Relaxed structures: HBiSe2O6

Sheets with different numbers of (001) layers were taken from layered HBiSe2O6, stacked as in the bulk. Each sheet stands free in vacuum, and its atoms and in-plane lattice relaxed.

A sheet of HBiSe2O6 (Cmc21), 1 layer, unstable to distortion according to a learned potential, relaxed in rVV10:
10
Lattice="4.4733 -0.0104 0 -0.7221 4.4147 0 0 0 18.8545" pbc="T T F"
H 3.166 1.103 6.515
O 2.42 1.738 6.506
Se 1.956 2.134 8.233
O 1.795 0.529 8.858
O 3.514 2.548 8.858
Bi -0.637 4.342 10.435
O 1.047 2.908 10.677
O 1.488 0.767 12.158
O 3.231 2.813 12.158
Se 1.546 2.483 12.354

A sheet of HBiSe2O6 (Cmc21), 1 layer, unstable to distortion according to a learned potential, relaxed in r2SCAN+D3(BJ):
10
Lattice="4.4496 -0.0384 0 -0.746 4.3868 0 0 0 18.8545" pbc="T T F"
O 2.506 1.617 6.576
H 3.24 0.992 6.661
Se 1.955 2.087 8.208
O 1.753 0.548 8.873
O 3.441 2.53 8.873
Bi -0.666 4.319 10.423
O 0.981 2.916 10.671
O 1.441 0.8 12.086
O 3.143 2.798 12.086
Se 1.494 2.479 12.291

A sheet of HBiSe2O6 (Cmc21), 2 layers, relaxed in rVV10:
20
Lattice="4.4679 -0.0101 0 -0.7209 4.4094 0 0 0 27.5902" pbc="T T F"
H 3.181 1.086 6.487
O 2.436 1.721 6.481
Se 1.974 2.114 8.209
O 1.816 0.508 8.833
O 3.534 2.526 8.833
Bi -0.608 4.313 10.411
O 1.077 2.878 10.64
O 1.506 0.744 12.152
O 3.252 2.794 12.152
Se 1.562 2.465 12.329
H 0.568 3.312 15.241
O 1.315 2.676 15.265
Se 1.77 2.288 16.999
O 0.21 1.876 17.618
O 1.929 3.894 17.618
Bi 4.361 0.081 19.194
O 2.677 1.516 19.438
O 0.494 1.609 20.92
O 2.237 3.656 20.92
Se 2.179 1.939 21.116

A sheet of HBiSe2O6 (Cmc21), 3 layers, relaxed in rVV10:
30
Lattice="4.4661 -0.0095 0 -0.72 4.4076 0 0 0 36.3258" pbc="T T F"
H 3.172 1.093 6.461
O 2.426 1.728 6.46
Se 1.971 2.115 8.191
O 1.815 0.508 8.811
O 3.533 2.525 8.811
Bi -0.606 4.31 10.39
O 1.08 2.875 10.619
O 1.509 0.741 12.132
O 3.254 2.791 12.132
Se 1.564 2.463 12.309
O 1.309 2.68 15.243
H 0.562 3.316 15.214
Se 1.76 2.295 16.978
O 0.197 1.886 17.594
O 1.915 3.903 17.594
Bi 4.339 0.098 19.17
O 2.653 1.534 19.4
O 0.479 1.618 20.913
O 2.225 3.668 20.913
Se 2.169 1.947 21.089
H 3.165 1.099 23.994
O 2.418 1.735 24.022
Se 1.966 2.12 25.757
O 1.809 0.513 26.374
O 3.527 2.531 26.374
Bi -0.622 4.324 27.951
O 1.063 2.889 28.194
O 1.502 0.75 29.676
O 3.245 2.796 29.676
Se 1.56 2.466 29.873
